Relaxed structures: P21/c Co2Al9(101) on P21/m Ir4Si5(100)

2 cells of Co2Al9(101) on 3 of Ir4Si5(100), with [10-1] along [010]; the film is strained by −0.4% and −0.7% in the plane and +0.5% along its normal. The learned potential PET-MAD placed the film on the substrate, for up to three pairs of terminations. DFT then relaxed up to 6 Å on each side of the interface, with the rest of the substrate held and the rest of the film rigid, and the same atoms of each slab alone.

The strained slab of P21/c Co2Al9(101) alone (90 Al and 20 Co atoms), relaxed in r2SCAN+rVV10:
110
Lattice="10.8344 0 0 0 12.3462 0 0 0 25.6" pbc="T T F"
Al 7.982 1.478 7.117
Al 7.982 7.652 7.117
Co 5.893 2.221 7.804
Al 2.437 3.163 7.779
Co 5.893 8.394 7.804
Al 2.437 9.336 7.779
Al 4.848 4.296 8.109
Al 4.848 10.469 8.109
Al 10.258 2.369 8.159
Al 10.258 8.542 8.159
Al 7.493 3.813 8.428
Al 7.493 9.987 8.428
Al 1.434 0.77 8.517
Al 3.999 1.018 8.53
Al 1.434 6.944 8.517
Al 3.999 7.192 8.53
Al 9.32 5.941 8.781
Al 9.32 12.114 8.781
Al 6.552 0.257 8.984
Al 6.552 6.43 8.984
Co 2.899 5.156 9.117
Co 2.899 11.329 9.117
Al 0.718 4.508 9.41
Al 0.718 10.681 9.41
Co 9.42 3.797 9.942
Co 9.42 9.97 9.942
Al 5.7 2.567 10.128
Al 5.7 8.74 10.128
Al 8.344 1.692 10.422
Al 8.344 7.865 10.422
Al 2.91 3.148 10.462
Al 2.91 9.321 10.462
Al 4.76 5.184 10.722
Al 4.76 11.357 10.722
Al 0.258 2.096 10.793
Al 0.258 8.27 10.793
Al 7.416 4.704 11.104
Al 2.049 6.166 11.142
Al 7.416 10.877 11.104
Al 2.049 12.339 11.142
Al 10.079 5.661 11.399
Al 10.079 11.834 11.399
Co 6.413 0.67 11.518
Co 6.413 6.843 11.518
Al 4.227 1.386 11.961
Al 4.227 7.559 11.961
Co 2.066 2.096 12.454
Al 9.25 3.289 12.47
Co 2.066 8.269 12.454
Al 9.25 9.462 12.47
Al 6.458 2.683 12.838
Al 1.032 4.211 12.806
Al 6.458 8.857 12.838
Al 1.032 10.384 12.806
Al 8.245 0.699 13.121
Al 8.245 6.872 13.121
Al 3.699 3.782 13.201
Al 3.699 9.955 13.201
Al 0.073 1.153 13.449
Al 0.073 7.326 13.449
Al 5.486 5.799 13.481
Al 5.486 11.972 13.481
Al 2.715 0.241 13.815
Co 9.908 5.193 13.825
Al 2.715 6.414 13.815
Co 9.908 11.366 13.825
Al 7.734 4.481 14.315
Al 7.734 10.654 14.315
Co 5.548 3.803 14.838
Co 5.548 9.976 14.838
Al 1.823 2.541 14.893
Al 1.823 8.714 14.893
Al 9.96 3.097 15.19
Al 9.96 9.27 15.19
Al 4.518 1.684 15.309
Al 4.518 7.857 15.309
Al 7.185 2.108 15.496
Al 0.853 5.201 15.456
Al 7.185 8.281 15.496
Al 0.853 11.374 15.456
Al 9.087 0.188 15.691
Al 3.566 4.745 15.748
Al 9.087 6.361 15.691
Al 3.566 10.918 15.748
Al 6.281 5.762 16.155
Al 6.281 11.935 16.155
Co 2.526 0.661 16.362
Co 2.526 6.834 16.362
Al 0.377 1.275 17.092
Al 0.377 7.448 17.092
Co 9.053 2.049 17.165
Co 9.053 8.222 17.165
Al 2.693 2.721 17.48
Al 5.22 3.634 17.519
Al 7.889 4.008 17.456
Al 2.693 8.894 17.48
Al 5.22 9.807 17.519
Al 7.889 10.181 17.456
Al 10.536 3.891 17.806
Al 10.536 10.064 17.806
Al 4.415 0.469 17.907
Al 4.415 6.642 17.907
Al 1.975 5.218 17.992
Al 1.975 11.391 17.992
Al 6.885 1.587 18.199
Al 6.885 7.76 18.199
Al 8.917 6.17 18.411
Al 8.917 12.343 18.411
Co 6.423 5.51 18.474
Co 6.423 11.683 18.474
